Relaxed structures from a DFT study of the 180° domain wall on (11-20) in wurtzite Al0.583Sc0.417N

They can include metastable forms and reference structures, such as a clean host or a free molecule. Learned potentials proposed many of the starting structures, and made any amorphous part.

The alloy with the wall at one place (Al70N120Sc50), relaxed in r2SCAN+rVV10:
240
Lattice="9.8697 0 0 0 11.4906 0 -0.0247 2.7462 24.9024" pbc="T T T"
N 0.285 4.903 0.601
N 0.331 10.649 0.649
N 2.896 2.964 0.807
Al 9.542 3.149 0.827
Sc 2.445 4.983 0.833
N 2.795 8.886 0.84
Al 9.694 8.851 0.772
Al 2.276 10.726 0.836
Sc 7.303 10.787 0.842
Sc 4.973 3.11 0.867
Al 7.119 5.039 0.875
N 5.094 5.194 0.852
Al 4.714 8.849 0.899
N 7.793 8.848 0.929
N 7.496 3.195 1.008
N 5.174 10.68 1.043
Sc 9.846 0.373 2.336
N 0.336 7.965 2.335
N 2.661 0.279 2.436
Al 2.291 2.209 2.415
N 0.418 2.394 2.355
Sc 9.796 5.935 2.386
N 5.166 7.822 2.41
Al 2.234 7.958 2.44
N 7.8 0.491 2.45
N 7.723 5.805 2.464
Al 4.649 6.01 2.485
Al 4.627 11.75 2.515
N 5.232 2.046 2.64
Al 7.137 2.217 2.619
N 2.714 6.086 2.639
Sc 7.253 7.817 2.561
N 5.255 4.894 3.903
N 2.73 3.148 4.097
Al 4.668 3.09 4.105
Al 7.159 4.959 4.053
Sc 4.709 8.936 4.106
N 2.565 8.963 4.08
N 0.32 10.866 4.087
Al 2.228 10.874 4.082
Sc 7.249 10.894 4.128
N 5.148 10.954 4.126
N 7.654 3.123 4.224
Sc 9.762 3.185 4.197
Al 2.256 5.045 4.199
Sc 9.814 8.858 4.192
N 0.378 5.179 4.251
N 7.68 8.871 4.299
N 7.626 6.03 5.623
N 2.749 11.873 5.625
Sc 4.867 5.856 5.716
Al 4.671 11.879 5.686
Al 2.294 2.233 5.785
N 5.187 2.239 5.751
Al 7.118 2.191 5.82
N 2.781 5.789 5.848
Al 9.574 5.997 5.781
N 5.25 7.867 5.77
Al 7.184 7.9 5.816
Sc 9.739 11.791 5.837
Sc 2.301 7.808 5.895
N 7.651 11.859 5.888
N 0.441 2.251 5.95
N 0.211 7.799 6.037
N 5.17 10.904 7.237
N 0.182 4.946 7.301
N 7.79 2.965 7.413
N 2.78 3.14 7.442
Al 4.672 3.128 7.364
Al 2.143 4.942 7.403
N 5.301 4.88 7.441
N 0.322 10.604 7.442
Sc 2.412 10.77 7.417
Al 7.12 10.852 7.376
Al 9.665 3.102 7.477
Sc 7.353 4.987 7.466
Al 9.539 8.843 7.542
Sc 4.915 8.865 7.521
N 7.556 8.885 7.518
N 2.844 8.752 7.641
N 5.239 2.252 8.882
Al 7.147 2.213 8.989
N 7.5 11.807 8.988
Al 2.289 2.24 9.07
N 0.378 2.337 9.12
N 2.445 5.944 9.092
Sc -0.004 6.006 9.093
Sc 4.705 6.014 9.062
Al 2.16 7.882 9.147
N 0.225 8.051 9.149
Sc 4.938 11.787 9.083
Sc 9.752 11.791 9.059
N 2.734 11.897 9.123
N 7.665 6.064 9.214
Al 7.187 7.86 9.208
N 5.263 7.949 9.303
N 7.23 3.24 10.602
Sc 5.088 3.151 10.715
Al 0.47 3.154 10.831
N 2.449 3.157 10.821
N 9.757 4.9 10.811
Al 7.834 5.012 10.778
N 4.63 5.11 10.843
N 2.271 8.681 10.844
Sc 2.766 10.718 10.837
Sc 7.572 10.696 10.774
N 9.762 10.676 10.768
Al 2.74 5.059 10.852
N 7.268 8.675 10.894
Al 5.343 8.833 10.942
Al 0.34 8.857 10.857
N 4.978 10.693 10.941
N 4.778 2.001 12.439
Al 2.851 2.172 12.449
Sc 7.697 2.321 12.416
Al 7.829 7.832 12.449
Al 2.818 7.876 12.442
N 9.794 2.338 12.461
N 7.435 5.905 12.454
Sc 0.271 5.973 12.498
N 2.401 5.975 12.517
Sc 5.267 6.055 12.51
N 9.691 8.015 12.481
N 4.696 8.056 12.503
Al 5.361 11.712 12.501
Sc 0.243 11.771 12.471
N 7.29 11.815 12.457
N 2.326 11.87 12.471
N 7.188 8.723 13.967
N 2.26 8.843 13.972
Al 0.428 3.13 14.135
N 2.401 3.117 14.093
Al 2.845 5.004 14.142
Al 7.792 4.952 14.121
Al 5.319 8.845 14.08
Al 0.369 8.873 14.092
Sc 5.157 3.075 14.191
N 9.677 4.881 14.156
N 4.718 5.075 14.234
Sc 7.597 10.736 14.157
N 9.704 10.667 14.154
Sc 2.838 10.839 14.157
N 5.035 10.797 14.199
N 7.22 3.151 14.275
N 7.247 5.911 15.636
Sc 2.758 7.828 15.71
N 4.918 7.829 15.652
Al 2.817 2.209 15.786
Al 7.771 2.217 15.846
N 9.662 2.365 15.787
N 2.366 5.823 15.784
Sc 0.299 5.917 15.836
Al 5.319 5.956 15.752
Sc 7.69 7.91 15.777
N 9.826 7.986 15.768
Sc 0.18 11.788 15.833
N 2.24 11.912 15.819
N 4.723 2.067 15.932
Al 5.381 11.774 15.875
N 7.351 11.807 15.97
N 2.25 3.245 17.25
Al 5.295 3.078 17.43
Al 0.366 3.212 17.399
Al 2.89 5.009 17.414
N 4.85 4.999 17.412
Sc 7.616 4.98 17.437
Sc 5.226 8.832 17.45
N 4.742 10.826 17.354
N 7.185 2.956 17.486
N 2.288 8.71 17.519
Al 0.372 8.758 17.49
N 9.794 10.597 17.529
Sc 2.657 10.757 17.497
Al 7.848 10.756 17.518
N 9.681 4.997 17.606
N 7.314 8.944 17.621
Sc 2.652 2.214 19.009
N 4.709 2.261 18.986
N 9.808 2.281 19.037
N 7.124 6.139 19.039
N 7.444 11.779 19.039
Al 7.847 2.136 19.055
Al 0.403 5.925 19.127
N 2.319 5.915 19.089
Al 5.252 5.981 19.055
N 4.634 7.722 19.052
Al 2.775 7.784 19.08
N 9.738 7.807 19.125
Al 7.819 7.875 19.142
Sc 5.237 11.776 19.102
Sc 0.248 11.687 19.251
N 2.37 11.665 19.337
N 2.324 8.797 20.633
N 7.32 2.913 20.706
Al 0.362 3.159 20.69
N 2.283 3.268 20.718
Sc 7.656 5.001 20.677
N 9.721 4.97 20.677
N 4.813 5.164 20.737
Al 0.387 8.777 20.744
Sc 5.205 3.071 20.772
Al 2.856 5.049 20.75
Sc 5.201 8.65 20.796
N 7.285 8.609 20.814
Al 2.857 10.629 20.83
Sc 7.658 10.645 20.774
N 9.718 10.581 20.931
N 4.803 10.677 20.86
N 4.605 13.341 22.313
N -0.016 13.531 22.343
Sc 2.564 13.475 22.326
Al 7.829 13.517 22.323
Al 5.336 5.983 22.394
N 7.286 6.028 22.416
Sc 2.679 7.797 22.44
Al 7.834 7.823 22.446
N 9.795 7.923 22.405
Al 5.28 11.622 22.423
N 7.167 11.763 22.39
N 2.324 5.737 22.465
Sc 0.238 5.838 22.52
N 2.263 11.414 22.456
Al 0.379 11.507 22.477
N 4.738 7.747 22.594
N 7.138 2.836 23.855
N 4.924 4.907 23.883
Sc 5.011 2.842 24.036
Al 0.402 2.992 24.032
Al 2.935 4.872 24.028
Al 0.389 8.827 24.026
Sc 7.473 4.833 24.081
N 7.195 8.593 24.066
Al 5.268 8.765 24.071
N 2.303 8.931 24.094
Sc 7.585 10.632 24.061
N 9.715 10.633 24.05
Al 2.881 10.676 24.063
N 4.875 10.672 24.07
N 2.435 3.038 24.151
N 9.604 4.731 24.226

The alloy with the wall at one place (Al70N120Sc50), relaxed in r2SCAN+rVV10:
240
Lattice="9.8697 0 0 0 11.4906 0 -0.0247 2.7462 24.9024" pbc="T T T"
N 0.282 4.902 0.607
N 0.328 10.649 0.654
N 2.894 2.964 0.812
Al 9.54 3.148 0.83
Sc 2.444 4.983 0.838
N 2.793 8.886 0.847
Al 9.691 8.851 0.778
Al 2.274 10.726 0.841
Sc 7.299 10.787 0.849
Sc 4.97 3.109 0.873
Al 7.116 5.037 0.88
N 5.091 5.193 0.859
Al 4.712 8.849 0.906
N 7.79 8.848 0.935
N 7.493 3.193 1.013
N 5.171 10.68 1.049
Sc 9.844 0.371 2.342
N 0.335 7.966 2.341
N 2.659 0.277 2.442
Al 2.291 2.208 2.42
N 0.417 2.39 2.357
Sc 9.795 5.935 2.391
N 5.165 7.822 2.417
Al 2.233 7.958 2.446
N 7.797 0.489 2.459
N 7.722 5.804 2.469
Al 4.648 6.009 2.492
Al 4.626 11.749 2.523
N 5.228 2.046 2.649
Al 7.133 2.215 2.623
N 2.713 6.086 2.645
Sc 7.253 7.816 2.567
N 5.255 4.896 3.913
N 2.731 3.148 4.102
Al 4.666 3.091 4.115
Al 7.158 4.957 4.058
Sc 4.71 8.937 4.114
N 2.565 8.964 4.087
N 0.316 10.866 4.097
Al 2.225 10.874 4.086
Sc 7.251 10.891 4.138
N 5.15 10.954 4.135
N 7.65 3.119 4.227
Sc 9.76 3.183 4.195
Al 2.256 5.044 4.204
Sc 9.819 8.856 4.2
N 0.378 5.176 4.255
N 7.685 8.869 4.305
N 7.631 6.027 5.627
N 2.75 11.873 5.626
Sc 4.864 5.86 5.726
Al 4.672 11.877 5.695
Al 2.3 2.236 5.795
N 5.178 2.242 5.769
Al 7.109 2.188 5.822
Al 9.582 5.991 5.787
N 5.257 7.87 5.779
Al 7.192 7.899 5.823
Sc 9.73 11.796 5.845
N 0.447 2.252 5.942
N 2.781 5.787 5.851
Sc 2.313 7.806 5.905
N 7.643 11.855 5.904
N 0.224 7.791 6.044
N 0.186 4.945 7.314
N 5.169 10.907 7.252
N 7.786 2.959 7.4
Al 4.679 3.131 7.397
Al 2.156 4.945 7.418
N 0.311 10.603 7.444
Sc 2.396 10.768 7.403
Al 7.115 10.848 7.396
N 2.777 3.137 7.462
Al 9.659 3.096 7.457
N 5.295 4.894 7.458
Sc 7.348 4.982 7.459
Al 9.568 8.833 7.545
Sc 4.933 8.865 7.534
N 7.58 8.88 7.517
N 2.865 8.752 7.651
N 5.315 2.276 8.921
Al 7.191 2.2 9.001
N 7.498 11.768 9.033
N 0.324 2.31 9.109
Al 2.214 2.265 9.097
N 2.522 5.931 9.09
Sc 4.718 5.998 9.104
Sc 9.794 6.014 9.095
Sc 9.696 11.739 9.086
Sc 4.845 11.818 9.077
N 2.718 11.931 9.081
N 7.67 6.075 9.209
Al 2.197 7.868 9.168
Al 7.21 7.898 9.223
N 0.307 8.049 9.166
N 5.345 7.972 9.338
N 7.703 3.223 10.559
Sc 4.796 3.086 10.733
Al 9.624 3.174 10.695
Al 7.183 5.068 10.744
N 0.331 10.637 10.723
Sc 2.448 10.711 10.749
N 2.696 3.155 10.762
N 0.32 4.925 10.763
Al 2.19 4.992 10.786
N 5.294 5.039 10.784
N 2.798 8.605 10.792
N 7.778 8.704 10.82
Al 9.655 8.841 10.808
Sc 7.164 10.687 10.812
Al 4.664 8.802 10.864
N 4.98 10.695 10.924
N 5.311 1.978 12.383
Sc 7.436 2.213 12.414
Al 2.177 2.283 12.376
N 0.2 2.35 12.407
N 7.52 5.929 12.447
Sc 9.741 5.971 12.437
Al 2.193 7.823 12.382
Al 7.176 7.834 12.384
N 0.281 7.997 12.423
N 5.248 8.038 12.439
Sc 0.062 11.728 12.427
N 7.846 11.732 12.381
N 2.569 5.932 12.456
Sc 4.82 6.043 12.486
Al 4.67 11.745 12.479
N 2.648 11.932 12.462
N 2.344 8.809 13.985
N 7.28 8.793 13.998
N 2.353 3.124 14.107
Al 7.72 4.947 14.126
Al 0.395 8.857 14.12
Al 5.336 8.901 14.089
Sc 7.642 10.77 14.137
Sc 5.126 3.044 14.163
Al 0.361 3.157 14.168
N 9.627 4.892 14.152
Al 2.797 4.983 14.157
N -0.012 10.67 14.187
Sc 2.684 10.825 14.214
N 4.954 10.818 14.175
N 7.213 3.14 14.286
N 4.688 5.042 14.262
N 7.23 5.915 15.64
N 4.945 7.836 15.637
Al 5.317 5.952 15.747
Sc 2.792 7.814 15.715
Al 2.799 2.221 15.793
N 9.635 2.381 15.804
N 2.343 5.822 15.784
Sc 0.279 5.92 15.828
Sc 7.691 7.918 15.78
N 9.828 7.984 15.775
N 4.704 2.067 15.924
Al 7.747 2.223 15.857
Sc 0.165 11.808 15.877
Al 5.353 11.771 15.852
N 2.215 11.937 15.88
N 7.343 11.808 15.96
N 2.238 3.258 17.257
Al 5.277 3.082 17.426
Al 0.353 3.226 17.41
Al 2.878 5.017 17.419
N 4.837 5.007 17.415
Sc 7.603 4.984 17.44
N 4.743 10.826 17.35
N 7.165 2.96 17.496
N 2.287 8.711 17.517
Al 0.372 8.758 17.494
Sc 5.228 8.832 17.451
N 9.777 10.592 17.547
Sc 2.658 10.756 17.522
Al 7.831 10.755 17.521
N 9.668 5.008 17.608
N 7.309 8.943 17.629
Sc 2.64 2.214 19.009
N 4.696 2.263 18.984
N 9.797 2.284 19.041
N 7.116 6.141 19.044
N 7.434 11.782 19.042
Al 7.834 2.139 19.06
Al 0.395 5.93 19.131
N 2.31 5.92 19.093
Al 5.244 5.983 19.058
N 4.627 7.726 19.053
Al 2.768 7.788 19.083
N 9.734 7.81 19.13
Al 7.815 7.876 19.148
Sc 5.232 11.78 19.101
Sc 0.238 11.688 19.262
N 2.361 11.667 19.353
N 2.319 8.8 20.638
N 7.31 2.914 20.712
Al 0.356 3.161 20.695
N 2.276 3.27 20.72
Sc 7.648 5.002 20.681
N 9.714 4.971 20.68
N 4.806 5.166 20.741
Sc 5.194 3.072 20.772
Al 2.849 5.051 20.753
N 7.28 8.61 20.819
Sc 5.196 8.651 20.8
Al 0.381 8.78 20.75
Al 2.854 10.63 20.84
Sc 7.648 10.646 20.778
N 9.709 10.582 20.94
N 4.801 10.678 20.863
N 4.6 13.342 22.316
N -0.022 13.531 22.348
Sc 2.559 13.476 22.328
Al 7.822 13.518 22.328
Al 5.33 5.984 22.398
N 7.28 6.028 22.42
Sc 2.674 7.798 22.445
N 9.791 7.923 22.41
Al 5.276 11.623 22.428
N 7.162 11.763 22.396
N 2.318 5.737 22.47
Sc 0.233 5.839 22.523
Al 7.829 7.823 22.451
N 2.259 11.415 22.465
Al 0.374 11.507 22.485
N 4.733 7.748 22.599
N 7.135 2.836 23.861
N 4.92 4.907 23.887
Sc 5.007 2.842 24.04
Al 0.398 2.992 24.037
Al 2.931 4.872 24.033
Al 0.385 8.827 24.032
Sc 7.468 4.833 24.084
N 7.192 8.593 24.072
Al 5.265 8.765 24.076
N 2.3 8.931 24.1
Sc 7.581 10.633 24.067
N 9.711 10.633 24.057
Al 2.877 10.676 24.07
N 4.872 10.672 24.076
N 2.431 3.038 24.154
N 9.599 4.731 24.229

The alloy with the wall at one place (Al70N120Sc50), relaxed in r2SCAN+rVV10:
240
Lattice="9.8697 0 0 0 11.4906 0 -0.0247 2.7462 24.9024" pbc="T T T"
N 0.279 4.904 0.607
N 0.325 10.65 0.654
N 2.89 2.965 0.813
Al 9.537 3.15 0.832
Sc 2.441 4.985 0.839
N 2.789 8.887 0.847
Al 9.688 8.852 0.777
Al 2.271 10.727 0.841
Sc 7.295 10.789 0.849
Sc 4.966 3.11 0.875
Al 7.112 5.039 0.882
N 5.087 5.195 0.861
N 7.786 8.849 0.934
Al 4.708 8.85 0.906
N 7.489 3.195 1.015
N 5.167 10.682 1.05
Sc 9.84 0.372 2.342
N 0.331 7.966 2.341
N 2.655 0.279 2.442
Al 2.287 2.209 2.422
N 0.413 2.392 2.358
Sc 9.791 5.936 2.393
N 5.162 7.824 2.418
Al 2.23 7.959 2.447
N 7.793 0.49 2.459
N 7.718 5.805 2.471
Al 4.644 6.011 2.494
Al 4.622 11.75 2.525
Al 7.129 2.216 2.625
N 2.709 6.087 2.646
Sc 7.25 7.818 2.567
N 5.224 2.048 2.651
N 5.25 4.898 3.917
N 2.726 3.148 4.104
Al 4.661 3.093 4.119
Al 7.154 4.959 4.06
Sc 4.707 8.937 4.117
N 2.562 8.964 4.088
N 0.312 10.867 4.096
Al 2.221 10.875 4.086
Sc 7.247 10.891 4.138
N 5.146 10.955 4.136
N 7.645 3.12 4.228
Sc 9.756 3.184 4.197
Al 2.252 5.044 4.206
Sc 9.816 8.856 4.201
N 0.374 5.176 4.256
N 7.682 8.869 4.305
N 7.627 6.028 5.629
N 2.746 11.873 5.626
Sc 4.86 5.86 5.732
Al 4.667 11.878 5.698
Al 2.294 2.235 5.798
N 5.172 2.244 5.773
Al 7.103 2.188 5.822
Al 9.579 5.991 5.789
N 5.255 7.871 5.782
Al 7.19 7.9 5.825
Sc 9.726 11.795 5.844
N 0.441 2.251 5.944
N 2.778 5.786 5.853
Sc 2.312 7.806 5.906
N 7.638 11.856 5.904
N 0.222 7.791 6.043
N 0.182 4.944 7.316
N 5.163 10.909 7.257
N 7.777 2.961 7.398
Al 4.669 3.133 7.402
Al 2.152 4.943 7.421
N 0.309 10.601 7.442
Sc 2.394 10.765 7.402
Al 7.11 10.849 7.396
N 2.768 3.134 7.466
Al 9.652 3.097 7.459
N 5.288 4.896 7.469
Sc 7.342 4.982 7.459
Al 9.569 8.832 7.546
Sc 4.934 8.865 7.54
N 7.58 8.88 7.518
N 2.868 8.749 7.651
N 5.3 2.285 8.932
Al 7.177 2.205 8.996
N 7.491 11.774 9.032
N 0.31 2.313 9.113
Al 2.2 2.265 9.106
N 2.522 5.923 9.092
Sc 4.719 6 9.12
Sc 9.79 6.011 9.098
Sc 9.692 11.742 9.08
Sc 4.832 11.822 9.082
N 2.706 11.929 9.08
N 7.664 6.068 9.21
Al 2.207 7.859 9.17
Al 7.218 7.892 9.223
N 0.319 8.043 9.164
N 5.356 7.972 9.345
N 7.689 3.225 10.551
Sc 4.761 3.099 10.738
Al 9.613 3.175 10.703
N 0.318 10.638 10.716
Sc 2.436 10.703 10.745
N 2.664 3.149 10.773
N 0.304 4.93 10.773
Al 2.175 4.988 10.787
N 5.282 5.055 10.822
Al 7.176 5.075 10.751
N 2.822 8.586 10.79
N 7.803 8.69 10.814
Al 9.678 8.834 10.805
Sc 7.16 10.662 10.786
Al 4.685 8.798 10.875
N 4.973 10.692 10.923
N 5.3 1.963 12.373
Sc 7.364 2.171 12.353
N 0.156 2.341 12.43
Al 2.142 2.294 12.429
N 7.575 5.938 12.436
Sc 9.716 5.977 12.45
Al 2.213 7.842 12.403
Al 7.207 7.851 12.406
N 0.352 8.015 12.44
Sc 0.002 11.715 12.424
N 7.805 11.688 12.393
N 2.636 11.934 12.44
N 2.576 5.927 12.454
Sc 4.733 6.063 12.511
N 5.341 8.066 12.469
Al 4.613 11.74 12.477
N 2.845 8.781 13.898
N 7.781 8.773 13.937
N 2.734 3.104 14.036
Al 4.736 8.878 14.032
Al 9.692 8.853 14.049
Sc 4.9 3.057 14.097
Al 9.527 3.155 14.123
N 0.276 4.872 14.093
Al 2.194 4.902 14.083
Al 7.151 5.021 14.059
N 0.267 10.655 14.149
Sc 7.274 10.746 14.08
N 7.537 3.16 14.203
N 5.248 5.06 14.201
Sc 2.435 10.809 14.168
N 5.039 10.817 14.157
N 4.978 7.835 15.639
N 7.378 5.932 15.68
Sc 2.69 7.793 15.708
Al 2.804 2.228 15.76
N 9.591 2.359 15.836
N 2.365 5.806 15.756
Sc 0.202 5.915 15.838
Al 5.338 5.984 15.793
Sc 7.654 7.939 15.797
N 0.002 7.989 15.775
Sc 0.129 11.795 15.847
N 4.752 2.085 15.911
Al 7.704 2.187 15.889
Al 5.307 11.778 15.858
N 7.331 11.775 15.93
N 2.201 11.958 15.88
N 2.244 3.254 17.235
Al 5.27 3.088 17.425
Al 0.362 3.211 17.399
Al 2.873 5.018 17.393
N 4.843 5.014 17.409
Sc 5.194 8.841 17.449
N 4.726 10.84 17.353
N 7.149 2.955 17.499
Sc 7.621 4.971 17.47
N 2.292 8.722 17.522
Al 0.378 8.764 17.493
N 9.761 10.592 17.533
Sc 2.647 10.774 17.508
Al 7.819 10.75 17.518
N 9.679 4.987 17.626
N 7.283 8.951 17.645
Sc 2.632 2.218 19
N 4.686 2.27 18.982
N 9.798 2.282 19.043
N 7.425 11.787 19.032
Al 7.835 2.139 19.063
Al 0.398 5.928 19.135
N 2.313 5.92 19.086
Al 5.241 5.987 19.065
N 7.113 6.143 19.056
N 4.624 7.727 19.057
Al 2.766 7.79 19.085
N 9.73 7.811 19.127
Sc 5.222 11.787 19.103
Al 7.807 7.88 19.152
Sc 0.234 11.686 19.251
N 2.356 11.671 19.35
N 2.314 8.801 20.638
N 7.306 2.916 20.71
Al 0.354 3.162 20.695
N 2.275 3.271 20.717
Sc 7.647 5.004 20.692
N 9.713 4.973 20.686
N 4.802 5.167 20.743
Al 0.376 8.781 20.75
Sc 5.188 3.075 20.771
Al 2.846 5.052 20.751
N 7.277 8.614 20.825
Sc 5.194 8.654 20.801
Al 2.847 10.632 20.837
Sc 7.644 10.649 20.772
N 9.705 10.585 20.934
N 4.795 10.681 20.861
N 4.597 13.344 22.314
Sc 2.555 13.477 22.326
Al 7.819 13.519 22.327
N 9.844 13.533 22.348
Al 5.325 5.986 22.401
N 7.275 6.032 22.426
Sc 2.671 7.801 22.445
N 9.788 7.926 22.411
Al 5.272 11.624 22.426
N 7.159 11.765 22.392
N 2.317 5.739 22.469
Sc 0.232 5.842 22.528
Al 7.826 7.827 22.455
N 2.255 11.416 22.462
Al 0.37 11.509 22.481
N 4.73 7.751 22.6
N 7.131 2.837 23.861
N 4.917 4.908 23.889
Sc 5.003 2.843 24.04
Al 0.395 2.993 24.037
Al 2.928 4.873 24.034
Al 0.382 8.83 24.032
Sc 7.464 4.834 24.088
N 7.188 8.596 24.075
Al 5.261 8.767 24.078
N 2.296 8.933 24.101
Sc 7.578 10.635 24.065
N 9.707 10.636 24.055
Al 2.874 10.678 24.069
N 4.869 10.675 24.075
N 2.428 3.039 24.153
N 9.596 4.732 24.231
